Relaxed crystal structures

Cu3O4 (Fm-3m), no spin, relaxed in r2SCAN:
{"group": "Fm-3m", "cell": {"a": 8.875}, "sites": [["Cu", "24d", 0, 0.25, 0.25], ["O", "32f", 0.1434, 0.1434, 0.1434]]}

Li2MoO4 (P-1), relaxed in r2SCAN:
{"group": "P-1", "cell": {"a": 5.487, "b": 5.498, "c": 7.436, "alpha": 82.28, "beta": 106.7, "gamma": 119.31}, "sites": [["Li", "2i", 0.7492, 0.3284, 0.2618], ["Li", "2i", 0.132, -0.0025, 0.3768], ["Mo", "2i", 0.4105, 0.6658, 0.2474], ["O", "2i", 0.3395, 0.6848, 0.0062], ["O", "2i", 0.4315, 0.3523, 0.3165], ["O", "2i", 0.7489, 0.9681, 0.3436], ["O", "2i", 0.1258, 0.6643, 0.3165]]}

Li2MoO4 (P-1), relaxed in PBEsol:
{"group": "P-1", "cell": {"a": 5.498, "b": 5.507, "c": 7.441, "alpha": 82.13, "beta": 106.79, "gamma": 119.37}, "sites": [["Li", "2i", 0.7489, 0.3288, 0.2602], ["Li", "2i", 0.1325, -0.0029, 0.3764], ["Mo", "2i", 0.4123, 0.6661, 0.2493], ["O", "2i", 0.3418, 0.6847, 0.0078], ["O", "2i", 0.4335, 0.3528, 0.3183], ["O", "2i", 0.75, 0.969, 0.344], ["O", "2i", 0.1262, 0.6641, 0.3161]]}

Li2MoO4 (C2), relaxed in r2SCAN:
{"group": "C2", "cell": {"a": 9.658, "b": 5.271, "c": 8.899, "beta": 123.46}, "sites": [["Li", "4c", 0.7823, 0, 0.2453], ["Li", "4c", 0.194, 0.0076, 0.3883], ["Mo", "4c", 0.4543, -0.0014, 0.2389], ["O", "4c", 0.3551, 0.0344, 0.009], ["O", "4c", 0.1597, 0.6354, 0.3507], ["O", "4c", 0.3305, 0.1423, 0.3062], ["O", "4c", 0.9819, 0.1729, 0.2981]]}

Li2MoO4 (I4/mmm), relaxed in r2SCAN:
{"group": "I4/mmm", "cell": {"a": 7.09, "c": 9.347}, "sites": [["Li", "8h", 0.1841, 0.1841, 0], ["Mo", "4d", 0, 0.5, 0.25], ["O", "16n", 0, 0.2965, 0.1409]]}

Li2WO4 (C2), relaxed in r2SCAN:
{"group": "C2", "cell": {"a": 9.699, "b": 5.278, "c": 8.9, "beta": 123.48}, "sites": [["Li", "4c", 0.7832, 0, 0.2466], ["Li", "4c", 0.1937, 0.0088, 0.3877], ["W", "4c", 0.454, -0.0011, 0.2382], ["O", "4c", 0.3534, 0.0342, 0.0059], ["O", "4c", 0.1591, 0.6366, 0.3502], ["O", "4c", 0.3304, 0.142, 0.3071], ["O", "4c", 0.9823, 0.1719, 0.2982]]}

CsCo2O4 (I-4), relaxed in r2SCAN:
{"group": "I-4", "cell": {"a": 5.823, "c": 7.904}, "sites": [["Cs", "2b", 0, 0, 0.5], ["Co", "2a", 0, 0, 0], ["Co", "2c", 0, 0.5, 0.25], ["O", "8g", 0.0465, 0.2429, 0.1297]]}
